Relaxed crystal structures

La3CuNi2O9 (P-3c1), relaxed in r2SCAN:
{"group": "P-3c1", "cell": {"a": 5.456, "c": 13.124}, "sites": [["La", "2a", 0, 0, 0.25], ["La", "4d", "1/3", "2/3", 0.9172], ["Cu", "2b", 0, 0, 0], ["Ni", "4d", "1/3", "2/3", 0.6672], ["O", "6f", 0.5512, 0, 0.25], ["O", "12g", 0.217, 0.3415, 0.5852]]}

La4Nb4W5O27 (P4/mmm), relaxed in r2SCAN:
{"group": "P4/mmm", "cell": {"a": 11.838, "c": 3.901}, "sites": [["La", "4o", 0.1617, 0.5, 0.5], ["W", "1a", 0, 0, 0], ["W", "4j", 0.3369, 0.3369, 0], ["Nb", "4l", 0.3187, 0, 0], ["O", "1b", 0, 0, 0.5], ["O", "4m", 0.3537, 0, 0.5], ["O", "4k", 0.3351, 0.3351, 0.5], ["O", "4l", 0.1654, 0, 0], ["O", "2f", 0, 0.5, 0], ["O", "8p", 0.3472, 0.1684, 0], ["O", "4n", 0.3315, 0.5, 0]]}

La4Nb4W5O27 (P4/mmm), relaxed in r2SCAN:
{"group": "P4/mmm", "cell": {"a": 3.915, "c": 35.697}, "sites": [["La", "2h", 0.5, 0.5, 0.1641], ["La", "2h", 0.5, 0.5, 0.3864], ["W", "1a", 0, 0, 0], ["W", "2g", 0, 0, 0.1053], ["W", "2g", 0, 0, 0.2204], ["Nb", "2g", 0, 0, 0.3263], ["Nb", "2g", 0, 0, 0.4464], ["O", "2f", 0, 0.5, 0], ["O", "4i", 0, 0.5, 0.1126], ["O", "4i", 0, 0.5, 0.2153], ["O", "4i", 0, 0.5, 0.337], ["O", "4i", 0, 0.5, 0.4375], ["O", "2g", 0, 0, 0.0553], ["O", "2g", 0, 0, 0.1628], ["O", "2g", 0, 0, 0.2746], ["O", "2g", 0, 0, 0.3878], ["O", "1b", 0, 0, 0.5]]}

La4Nb4W5O27 (Cmmm), relaxed in r2SCAN:
{"group": "Cmmm", "cell": {"a": 5.576, "b": 49.964, "c": 3.929}, "sites": [["La", "4j", 0, 0.0554, 0.5], ["La", "4j", 0, 0.1684, 0.5], ["W", "2a", 0, 0, 0], ["W", "4i", 0, 0.445, 0], ["W", "4i", 0, 0.1099, 0], ["Nb", "4i", 0, 0.3346, 0], ["Nb", "4i", 0, 0.2243, 0], ["O", "2d", 0, 0, 0.5], ["O", "4j", 0, 0.4452, 0.5], ["O", "4j", 0, 0.109, 0.5], ["O", "4j", 0, 0.3346, 0.5], ["O", "4j", 0, 0.2179, 0.5], ["O", "8p", 0.2382, 0.0287, 0], ["O", "8p", 0.24, 0.0811, 0], ["O", "8p", 0.2344, 0.1384, 0], ["O", "8p", 0.2304, 0.191, 0], ["O", "4e", 0.25, 0.25, 0]]}

La4Nb4W5O27 (P-3c1), relaxed in r2SCAN:
{"group": "P-3c1", "cell": {"a": 5.548, "c": 40.623}, "sites": [["La", "4c", 0, 0, 0.0813], ["La", "4d", "1/3", "2/3", 0.8066], ["W", "2b", 0, 0, 0], ["W", "4d", "1/3", "2/3", 0.8895], ["W", "4d", "1/3", "2/3", 0.2228], ["Nb", "4d", "1/3", "2/3", 0.0532], ["Nb", "4c", 0, 0, 0.1665], ["O", "12g", 0.1359, 0.3175, 0.0289], ["O", "12g", 0.5292, 0.0044, 0.0834], ["O", "12g", 0.8083, 0.6609, 0.1386], ["O", "12g", 0.1951, 0.3376, 0.1951], ["O", "6f", 0.4783, 0, 0.25]]}

La4Ta4W5O27 (P-3c1), relaxed in r2SCAN:
{"group": "P-3c1", "cell": {"a": 5.548, "c": 40.602}, "sites": [["La", "4c", 0, 0, 0.0815], ["La", "4d", "1/3", "2/3", 0.8056], ["W", "2b", 0, 0, 0], ["W", "4d", "1/3", "2/3", 0.8895], ["W", "4d", "1/3", "2/3", 0.223], ["Ta", "4d", "1/3", "2/3", 0.0533], ["Ta", "4c", 0, 0, 0.1665], ["O", "12g", 0.1413, 0.3185, 0.0289], ["O", "12g", 0.5221, 0.0026, 0.0832], ["O", "12g", 0.8128, 0.6629, 0.1385], ["O", "12g", 0.1923, 0.3353, 0.1948], ["O", "6f", 0.4799, 0, 0.25]]}

La4MgW8O27 (P-3c1), relaxed in r2SCAN:
{"group": "P-3c1", "cell": {"a": 5.508, "c": 40.203}, "sites": [["La", "4d", "1/3", "2/3", 0.9733], ["La", "4d", "1/3", "2/3", 0.8067], ["Mg", "2b", 0, 0, 0], ["W", "4d", "1/3", "2/3", 0.0581], ["W", "4d", "1/3", "2/3", 0.8884], ["W", "4c", 0, 0, 0.1648], ["W", "4d", "1/3", "2/3", 0.2219], ["O", "12g", 0.1253, 0.3585, 0.0267], ["O", "12g", 0.529, 0.005, 0.0825], ["O", "12g", 0.8162, 0.6599, 0.1397], ["O", "12g", 0.1781, 0.3335, 0.1942], ["O", "6f", 0.4902, 0, 0.25]]}

La4MgW8O27 (P-3c1), relaxed in r2SCANh:
{"group": "P-3c1", "cell": {"a": 5.5, "c": 40.011}, "sites": [["La", "4d", "1/3", "2/3", 0.9734], ["La", "4d", "1/3", "2/3", 0.8059], ["Mg", "2b", 0, 0, 0], ["W", "4d", "1/3", "2/3", 0.0582], ["W", "4d", "1/3", "2/3", 0.8886], ["W", "4c", 0, 0, 0.1647], ["W", "4d", "1/3", "2/3", 0.2225], ["O", "12g", 0.1265, 0.3584, 0.0268], ["O", "12g", 0.5278, 0.0047, 0.0829], ["O", "12g", 0.8169, 0.661, 0.1399], ["O", "12g", 0.1778, 0.3312, 0.1942], ["O", "6f", 0.49, 0, 0.25]]}

La4Ti2W7O27 (Cmmm), relaxed in r2SCAN:
{"group": "Cmmm", "cell": {"a": 5.52, "b": 49.277, "c": 3.88}, "sites": [["La", "4j", 0, 0.0581, 0.5], ["La", "4j", 0, 0.2778, 0.5], ["W", "2a", 0, 0, 0], ["W", "4i", 0, 0.4442, 0], ["W", "4i", 0, 0.1135, 0], ["W", "4i", 0, 0.3353, 0], ["Ti", "4i", 0, 0.2197, 0], ["O", "2d", 0, 0, 0.5], ["O", "4j", 0, 0.4441, 0.5], ["O", "4j", 0, 0.1105, 0.5], ["O", "4j", 0, 0.3326, 0.5], ["O", "4j", 0, 0.2249, 0.5], ["O", "8p", 0.2399, 0.0291, 0], ["O", "8p", 0.2371, 0.0825, 0], ["O", "8p", 0.2495, 0.1393, 0], ["O", "8p", 0.2687, 0.1963, 0], ["O", "4e", 0.25, 0.25, 0]]}

La8Ti3W13O51 (P3m1), relaxed in r2SCAN:
{"group": "P3m1", "cell": {"a": 5.479, "c": 37.88}, "sites": [["La", "1c", "2/3", "1/3", 0.0212], ["La", "1b", "1/3", "2/3", 0.0805], ["La", "1c", "2/3", "1/3", 0.2008], ["La", "1c", "2/3", "1/3", 0.3806], ["La", "1c", "2/3", "1/3", 0.5577], ["La", "1c", "2/3", "1/3", 0.7348], ["La", "1c", "2/3", "1/3", 0.9162], ["La", "1b", "1/3", "2/3", 0.9756], ["Ti", "1a", 0, 0, 0.0521], ["Ti", "1c", "2/3", "1/3", 0.1123], ["Ti", "1a", 0, 0, 0.9447], ["W", "1b", "1/3", "2/3", 0.1734], ["W", "1a", 0, 0, 0.2359], ["W", "1c", "2/3", "1/3", 0.2919], ["W", "1b", "1/3", "2/3", 0.3497], ["W", "1a", 0, 0, 0.4122], ["W", "1c", "2/3", "1/3", 0.4691], ["W", "1b", "1/3", "2/3", 0.5266], ["W", "1a", 0, 0, 0.5892], ["W", "1c", "2/3", "1/3", 0.6461], ["W", "1b", "1/3", "2/3", 0.7035], ["W", "1a", 0, 0, 0.7662], ["W", "1c", "2/3", "1/3", 0.8231], ["W", "1b", "1/3", "2/3", 0.8796], ["O", "3d", 0.1725, 0.8275, 0.0287], ["O", "3d", 0.8279, 0.1721, 0.0842], ["O", "3d", 0.5003, 0.4997, 0.1465], ["O", "3d", 0.1674, 0.8326, 0.2045], ["O", "3d", 0.8301, 0.1699, 0.2622], ["O", "3d", 0.5033, 0.4967, 0.3233], ["O", "3d", 0.1671, 0.8329, 0.3809], ["O", "3d", 0.8301, 0.1699, 0.4388], ["O", "3d", 0.5033, 0.4967, 0.5001], ["O", "3d", 0.167, 0.833, 0.5578], ["O", "3d", 0.8302, 0.1698, 0.6157], ["O", "3d", 0.5032, 0.4968, 0.677], ["O", "3d", 0.167, 0.833, 0.7347], ["O", "3d", 0.8303, 0.1697, 0.7927], ["O", "3d", 0.5026, 0.4974, 0.8535], ["O", "3d", 0.1736, 0.8264, 0.9124], ["O", "3d", 0.828, 0.172, 0.968]]}

La8Ti2Nb2W12O51 (P-3), relaxed in r2SCAN:
{"group": "P-3", "cell": {"a": 5.506, "c": 37.849}, "sites": [["La", "2d", "1/3", "2/3", 0.9768], ["La", "2d", "1/3", "2/3", 0.0828], ["La", "2d", "1/3", "2/3", 0.2637], ["La", "2d", "1/3", "2/3", 0.4394], ["Ti", "2c", 0, 0, 0.0536], ["Nb", "2d", "1/3", "2/3", 0.8817], ["W", "2d", "1/3", "2/3", 0.1754], ["W", "2c", 0, 0, 0.2335], ["W", "2d", "1/3", "2/3", 0.7048], ["W", "2d", "1/3", "2/3", 0.3523], ["W", "2c", 0, 0, 0.4097], ["W", "2d", "1/3", "2/3", 0.5298], ["O", "6g", 0.2311, 0.3396, 0.031], ["O", "6g", 0.7725, 0.6548, 0.0862], ["O", "6g", 0.5254, -0.0145, 0.1464], ["O", "6g", 0.157, 0.3419, 0.2073], ["O", "6g", 0.8426, 0.6665, 0.2645], ["O", "6g", 0.4907, 0.9929, 0.3219], ["O", "6g", 0.1729, 0.341, 0.383], ["O", "6g", 0.8323, 0.6669, 0.4406], ["O", "3f", 0.5, 0, 0.5]]}

La8Al2W14O51 (P-3), relaxed in r2SCAN:
{"group": "P-3", "cell": {"a": 5.462, "c": 37.86}, "sites": [["La", "2d", "1/3", "2/3", 0.9741], ["La", "2c", 0, 0, 0.1376], ["La", "2d", "1/3", "2/3", 0.2614], ["La", "2d", "1/3", "2/3", 0.4385], ["W", "2c", 0, 0, 0.0546], ["Al", "2d", "1/3", "2/3", 0.8868], ["W", "2d", "1/3", "2/3", 0.1708], ["W", "2c", 0, 0, 0.2324], ["W", "2d", "1/3", "2/3", 0.7065], ["W", "2d", "1/3", "2/3", 0.3507], ["W", "2c", 0, 0, 0.4087], ["W", "2d", "1/3", "2/3", 0.5298], ["O", "6g", 0.2166, 0.3254, 0.029], ["O", "6g", 0.8121, 0.6702, 0.088], ["O", "6g", 0.5176, 0.0021, 0.1451], ["O", "6g", 0.1596, 0.3381, 0.2035], ["O", "6g", 0.8391, 0.667, 0.2623], ["O", "6g", 0.4925, 0.9926, 0.3203], ["O", "6g", 0.1722, 0.3409, 0.3819], ["O", "6g", 0.8327, 0.6671, 0.4402], ["O", "3f", 0.5, 0, 0.5]]}

La4Ti2W7O27 (P321), relaxed in r2SCAN:
{"group": "P321", "cell": {"a": 5.488, "c": 40.275}, "sites": [["La", "1a", 0, 0, 0], ["La", "2d", "1/3", "2/3", 0.9412], ["La", "2c", 0, 0, 0.1675], ["La", "2c", 0, 0, 0.3339], ["La", "1b", 0, 0, 0.5], ["Ti", "2d", "1/3", "2/3", 0.0299], ["Ti", "2c", 0, 0, 0.0859], ["W", "2d", "1/3", "2/3", 0.8599], ["W", "2d", "1/3", "2/3", 0.197], ["W", "2c", 0, 0, 0.2508], ["W", "2d", "1/3", "2/3", 0.6952], ["W", "2d", "1/3", "2/3", 0.3631], ["W", "2c", 0, 0, 0.417], ["W", "2d", "1/3", "2/3", 0.5292], ["O", "3e", 0.5498, 0, 0], ["O", "6g", 0.1109, 0.3231, 0.0535], ["O", "6g", 0.8541, 0.6663, 0.1121], ["O", "6g", 0.4878, -0.0005, 0.1679], ["O", "6g", 0.1706, 0.3255, 0.2221], ["O", "6g", 0.8327, 0.6737, 0.2797], ["O", "6g", 0.5031, 0, 0.3339], ["O", "6g", 0.1611, 0.3264, 0.3882], ["O", "6g", 0.8382, 0.6736, 0.4457], ["O", "3f", 0.4986, 0, 0.5]]}

La4Ti2W7O27 (P-3), relaxed in r2SCAN:
{"group": "P-3", "cell": {"a": 5.487, "c": 40.306}, "sites": [["La", "2d", "1/3", "2/3", 0.9677], ["La", "2d", "1/3", "2/3", 0.1408], ["La", "2c", 0, 0, 0.2496], ["La", "2c", 0, 0, 0.4169], ["W", "1a", 0, 0, 0], ["Ti", "2d", "1/3", "2/3", 0.058], ["W", "2d", "1/3", "2/3", 0.8872], ["Ti", "2c", 0, 0, 0.1675], ["W", "2d", "1/3", "2/3", 0.2229], ["W", "2d", "1/3", "2/3", 0.7193], ["W", "2c", 0, 0, 0.3338], ["W", "2d", "1/3", "2/3", 0.3877], ["W", "2d", "1/3", "2/3", 0.5537], ["W", "1b", 0, 0, 0.5], ["O", "6g", 0.1349, 0.3407, 0.0264], ["O", "6g", 0.5254, 0.0025, 0.0841], ["O", "6g", 0.8056, 0.6645, 0.1397], ["O", "6g", 0.1835, 0.3353, 0.1958], ["O", "6g", 0.4883, -0.0002, 0.2513], ["O", "6g", 0.8445, 0.6736, 0.3054], ["O", "6g", 0.1586, 0.3268, 0.3628], ["O", "6g", 0.5043, -0.0001, 0.417], ["O", "6g", 0.8333, 0.6733, 0.4713]]}
